Relaxed structures from a DFT study of C (Fd-3m); under a constant hydrostatic pressure of 8 GPa, in tension along [111]

They can include metastable forms, forms that only their symmetry keeps from distorting, and reference structures, such as a clean host or a free molecule. Many lattices were held, and may come from another functional.

The crystal (C), relaxed in r2SCAN with its tensile strain held at 1% and its other strains free, under a hydrostatic pressure of 8 GPa:
{"group": "R-3m", "cell": {"a": 2.501, "c": 6.19}, "sites": [["C", "6c", 0, 0, 0.3751]]}

The crystal (C), relaxed in r2SCAN with its tensile strain held at 2.5% and its other strains free, under a hydrostatic pressure of 8 GPa:
{"group": "R-3m", "cell": {"a": 2.499, "c": 6.282}, "sites": [["C", "6c", 0, 0, 0.375]]}

The crystal (C), relaxed in r2SCAN with its tensile strain held at 5% and its other strains free, under a hydrostatic pressure of 8 GPa:
{"group": "R-3m", "cell": {"a": 2.496, "c": 6.435}, "sites": [["C", "6c", 0, 0, 0.1252]]}

The crystal (C), relaxed in r2SCAN with its tensile strain held at 7.5% and its other strains free, under a hydrostatic pressure of 8 GPa:
{"group": "R-3m", "cell": {"a": 2.494, "c": 6.588}, "sites": [["C", "6c", 0, 0, 0.3741]]}

The crystal (C), relaxed in r2SCAN with its tensile strain held at 10% and its other strains free, under a hydrostatic pressure of 8 GPa:
{"group": "R-3m", "cell": {"a": 2.492, "c": 6.741}, "sites": [["C", "6c", 0, 0, 0.1269]]}

The crystal (C), relaxed in r2SCAN with its tensile strain held at 15% and its other strains free, under a hydrostatic pressure of 8 GPa:
{"group": "R-3m", "cell": {"a": 2.485, "c": 7.048}, "sites": [["C", "6c", 0, 0, 0.1316]]}

The crystal (C), relaxed in r2SCAN with its tensile strain held at 14.37% and its other strains free, under a hydrostatic pressure of 8 GPa:
{"group": "R-3m", "cell": {"a": 2.487, "c": 7.009}, "sites": [["C", "6c", 0, 0, 0.1304]]}

The crystal (C), relaxed in r2SCAN with its tensile strain held at 13.75% and its other strains free, under a hydrostatic pressure of 8 GPa:
{"group": "R-3m", "cell": {"a": 2.487, "c": 6.971}, "sites": [["C", "6c", 0, 0, 0.1298]]}

The crystal (C), relaxed in r2SCAN with its tensile strain held at 13.21% and its other strains free, under a hydrostatic pressure of 8 GPa:
{"group": "R-3m", "cell": {"a": 2.488, "c": 6.938}, "sites": [["C", "6c", 0, 0, 0.3707]]}

The crystal (C), relaxed in r2SCAN with its tensile strain held at 12.5% and its other strains free, under a hydrostatic pressure of 8 GPa:
{"group": "R-3m", "cell": {"a": 2.489, "c": 6.895}, "sites": [["C", "6c", 0, 0, 0.1286]]}

The crystal (C), relaxed in PBEsol with its tensile strain held at 1% and its other strains free, under a hydrostatic pressure of 8 GPa:
{"group": "R-3m", "cell": {"a": 2.498, "c": 6.182}, "sites": [["C", "6c", 0, 0, 0.3751]]}

The crystal (C), relaxed in PBEsol with its tensile strain held at 2.5% and its other strains free, under a hydrostatic pressure of 8 GPa:
{"group": "R-3m", "cell": {"a": 2.496, "c": 6.274}, "sites": [["C", "6c", 0, 0, 0.3752]]}

The crystal (C), relaxed in PBEsol with its tensile strain held at 5% and its other strains free, under a hydrostatic pressure of 8 GPa:
{"group": "R-3m", "cell": {"a": 2.493, "c": 6.427}, "sites": [["C", "6c", 0, 0, 0.125]]}

The crystal (C), relaxed in PBEsol with its tensile strain held at 7.5% and its other strains free, under a hydrostatic pressure of 8 GPa:
{"group": "R-3m", "cell": {"a": 2.49, "c": 6.58}, "sites": [["C", "6c", 0, 0, 0.1255]]}

The crystal (C), relaxed in PBEsol with its tensile strain held at 10% and its other strains free, under a hydrostatic pressure of 8 GPa:
{"group": "R-3m", "cell": {"a": 2.488, "c": 6.733}, "sites": [["C", "6c", 0, 0, 0.1264]]}

The crystal (C), relaxed in PBEsol with its tensile strain held at 12.5% and its other strains free, under a hydrostatic pressure of 8 GPa:
{"group": "R-3m", "cell": {"a": 2.486, "c": 6.886}, "sites": [["C", "6c", 0, 0, 0.1278]]}

The crystal (C), relaxed in PBEsol with its tensile strain held at 15% and its other strains free, under a hydrostatic pressure of 8 GPa:
{"group": "R-3m", "cell": {"a": 2.483, "c": 7.039}, "sites": [["C", "6c", 0, 0, 0.1302]]}

The crystal (C), relaxed in PBEsol with its tensile strain held at 13.7% and its other strains free, under a hydrostatic pressure of 8 GPa:
{"group": "R-3m", "cell": {"a": 2.484, "c": 6.96}, "sites": [["C", "6c", 0, 0, 0.1289]]}

The crystal (C), relaxed in RPBE with its tensile strain held at 1% and its other strains free, under a hydrostatic pressure of 8 GPa:
{"group": "R-3m", "cell": {"a": 2.52, "c": 6.239}, "sites": [["C", "6c", 0, 0, 0.3751]]}

The crystal (C), relaxed in RPBE with its tensile strain held at 2.5% and its other strains free, under a hydrostatic pressure of 8 GPa:
{"group": "R-3m", "cell": {"a": 2.519, "c": 6.331}, "sites": [["C", "6c", 0, 0, 0.1249]]}

The crystal (C), relaxed in RPBE with its tensile strain held at 5% and its other strains free, under a hydrostatic pressure of 8 GPa:
{"group": "R-3m", "cell": {"a": 2.516, "c": 6.486}, "sites": [["C", "6c", 0, 0, 0.1252]]}

The crystal (C), relaxed in RPBE with its tensile strain held at 7.5% and its other strains free, under a hydrostatic pressure of 8 GPa:
{"group": "R-3m", "cell": {"a": 2.514, "c": 6.64}, "sites": [["C", "6c", 0, 0, 0.1258]]}

The crystal (C), relaxed in RPBE with its tensile strain held at 10% and its other strains free, under a hydrostatic pressure of 8 GPa:
{"group": "R-3m", "cell": {"a": 2.511, "c": 6.794}, "sites": [["C", "6c", 0, 0, 0.1269]]}

The crystal (C), relaxed in RPBE with its tensile strain held at 15% and its other strains free, under a hydrostatic pressure of 8 GPa:
{"group": "R-3m", "cell": {"a": 2.504, "c": 7.103}, "sites": [["C", "6c", 0, 0, 0.1319]]}

The crystal (C), relaxed in RPBE with its tensile strain held at 14.37% and its other strains free, under a hydrostatic pressure of 8 GPa:
{"group": "R-3m", "cell": {"a": 2.506, "c": 7.064}, "sites": [["C", "6c", 0, 0, 0.1305]]}

The crystal (C), relaxed in RPBE with its tensile strain held at 13.75% and its other strains free, under a hydrostatic pressure of 8 GPa:
{"group": "R-3m", "cell": {"a": 2.507, "c": 7.026}, "sites": [["C", "6c", 0, 0, 0.1299]]}

The crystal (C), relaxed in RPBE with its tensile strain held at 12.5% and its other strains free, under a hydrostatic pressure of 8 GPa:
{"group": "R-3m", "cell": {"a": 2.509, "c": 6.949}, "sites": [["C", "6c", 0, 0, 0.1287]]}

The crystal (C), relaxed in RPBE with its tensile strain held at 13.12% and its other strains free, under a hydrostatic pressure of 8 GPa:
{"group": "R-3m", "cell": {"a": 2.508, "c": 6.987}, "sites": [["C", "6c", 0, 0, 0.1293]]}
